Relaxed crystal structures

Sr4Pt (Cmce), relaxed in r2SCAN+rVV10:
{"group": "Cmce", "cell": {"a": 8.503, "b": 14.991, "c": 7.077}, "sites": [["Sr", "8e", 0.25, 0.0782, 0.25], ["Sr", "8f", 0, 0.1648, 0.7724], ["Pt", "4a", 0, 0, 0]]}

NiIn4 (Cmce), relaxed in r2SCAN+rVV10:
{"group": "Cmce", "cell": {"a": 8.612, "b": 8.538, "c": 6.044}, "sites": [["In", "8e", 0.25, 0.0293, 0.25], ["In", "8f", 0, 0.2788, 0.1931], ["Ni", "4a", 0, 0, 0]]}

Pd2ZnPb2 (Cmce), relaxed in r2SCAN+rVV10:
{"group": "Cmce", "cell": {"a": 5.683, "b": 9.485, "c": 7.366}, "sites": [["Pd", "8e", 0.25, 0.101, 0.25], ["Pb", "8f", 0, 0.342, 0.0982], ["Zn", "4a", 0, 0, 0]]}

K2PdTl2 (Cmce), relaxed in optB86b-vdW:
{"group": "Cmce", "cell": {"a": 7.611, "b": 11.339, "c": 7.621}, "sites": [["Tl", "8e", 0.25, 0.0124, 0.25], ["K", "8f", 0, 0.2832, 0.0365], ["Pd", "4a", 0, 0, 0]]}

Ca2Pd2Ge (Cmce), relaxed in r2SCAN+rVV10:
{"group": "Cmce", "cell": {"a": 5.684, "b": 9.581, "c": 7.733}, "sites": [["Pd", "8e", 0.25, 0.0764, 0.25], ["Ca", "8f", 0, 0.3314, 0.0943], ["Ge", "4a", 0, 0, 0]]}

Na2Pd2Sb (Cmce), relaxed in r2SCAN+rVV10:
{"group": "Cmce", "cell": {"a": 5.615, "b": 9.772, "c": 8.129}, "sites": [["Pd", "8e", 0.25, 0.0702, 0.25], ["Na", "8f", 0, 0.3311, 0.0925], ["Sb", "4a", 0, 0, 0]]}

K2PdAu2 (Cmce), relaxed in optB86b-vdW:
{"group": "Cmce", "cell": {"a": 5.516, "b": 10.883, "c": 8.671}, "sites": [["Au", "8e", 0.25, 0.0779, 0.25], ["K", "8f", 0, 0.3345, 0.0908], ["Pd", "4a", 0, 0, 0]]}

K2PdHg2 (Cmce), relaxed in optB86b-vdW:
{"group": "Cmce", "cell": {"a": 6.564, "b": 10.965, "c": 8.313}, "sites": [["Hg", "8e", 0.25, 0.0591, 0.25], ["K", "8f", 0, 0.3159, 0.0875], ["Pd", "4a", 0, 0, 0]]}

Rb2PdAu2 (Cmce), relaxed in r2SCAN+rVV10:
{"group": "Cmce", "cell": {"a": 5.489, "b": 11.497, "c": 8.711}, "sites": [["Au", "8e", 0.25, 0.0734, 0.25], ["Rb", "8f", 0, 0.3333, 0.0929], ["Pd", "4a", 0, 0, 0]]}

Cs2PdAu2 (Cmce), relaxed in r2SCAN+rVV10:
{"group": "Cmce", "cell": {"a": 5.498, "b": 12.198, "c": 8.84}, "sites": [["Au", "8e", 0.25, 0.07, 0.25], ["Cs", "8f", 0, 0.3356, 0.0928], ["Pd", "4a", 0, 0, 0]]}

Cs2PdBi2 (Cmce), relaxed in optB86b-vdW:
{"group": "Cmce", "cell": {"a": 6.618, "b": 14.093, "c": 7.909}, "sites": [["Bi", "8e", 0.25, 0.0807, 0.25], ["Cs", "8f", 0, 0.3335, 0.1505], ["Pd", "4a", 0, 0, 0]]}

Cs2CuAu2 (Cmce), relaxed in r2SCAN+rVV10:
{"group": "Cmce", "cell": {"a": 5.64, "b": 12.527, "c": 8.352}, "sites": [["Au", "8e", 0.25, 0.0574, 0.25], ["Cs", "8f", 0, 0.3276, 0.0944], ["Cu", "4a", 0, 0, 0]]}

Cs2AgAu2 (Cmce), relaxed in r2SCAN+rVV10:
{"group": "Cmce", "cell": {"a": 5.584, "b": 12.349, "c": 9.076}, "sites": [["Au", "8e", 0.25, 0.0721, 0.25], ["Cs", "8f", 0, 0.3325, 0.098], ["Ag", "4a", 0, 0, 0]]}

Cs2PdTl2 (I4/mmm), relaxed in optB86b-vdW:
{"group": "I4/mmm", "cell": {"a": 5.486, "c": 12.15}, "sites": [["Cs", "4e", 0, 0, 0.2805], ["Pd", "2a", 0, 0, 0], ["Tl", "4c", 0, 0.5, 0]]}

Cs2PtAu2 (Cmce), relaxed in r2SCAN+rVV10:
{"group": "Cmce", "cell": {"a": 5.532, "b": 12.095, "c": 8.786}, "sites": [["Au", "8e", 0.25, 0.0639, 0.25], ["Cs", "8f", 0, 0.3306, 0.0929], ["Pt", "4a", 0, 0, 0]]}

Cs2PdAu2 (Immm), relaxed in r2SCAN+rVV10:
{"group": "Immm", "cell": {"a": 4.797, "b": 5.501, "c": 11.142}, "sites": [["Pd", "2a", 0, 0, 0], ["Au", "4h", 0, 0.2478, 0.5], ["Cs", "4j", 0.5, 0, 0.2998]]}

Cs2Au3 (Cmce), relaxed in r2SCAN+rVV10:
{"group": "Cmce", "cell": {"a": 5.575, "b": 12.18, "c": 9.092}, "sites": [["Au", "8e", 0.25, 0.0681, 0.25], ["Cs", "8f", 0, 0.3302, 0.0967], ["Au", "4a", 0, 0, 0]]}

Cs2PdAu2 (Cmcm), relaxed in r2SCAN+rVV10:
{"group": "Cmcm", "cell": {"a": 6.013, "b": 20.017, "c": 5.392}, "sites": [["Pd", "4c", 0, 0.9983, 0.25], ["Au", "8f", 0, 0.1209, -0.0002], ["Cs", "4c", 0, 0.5638, 0.25], ["Cs", "4c", 0, 0.2921, 0.25]]}
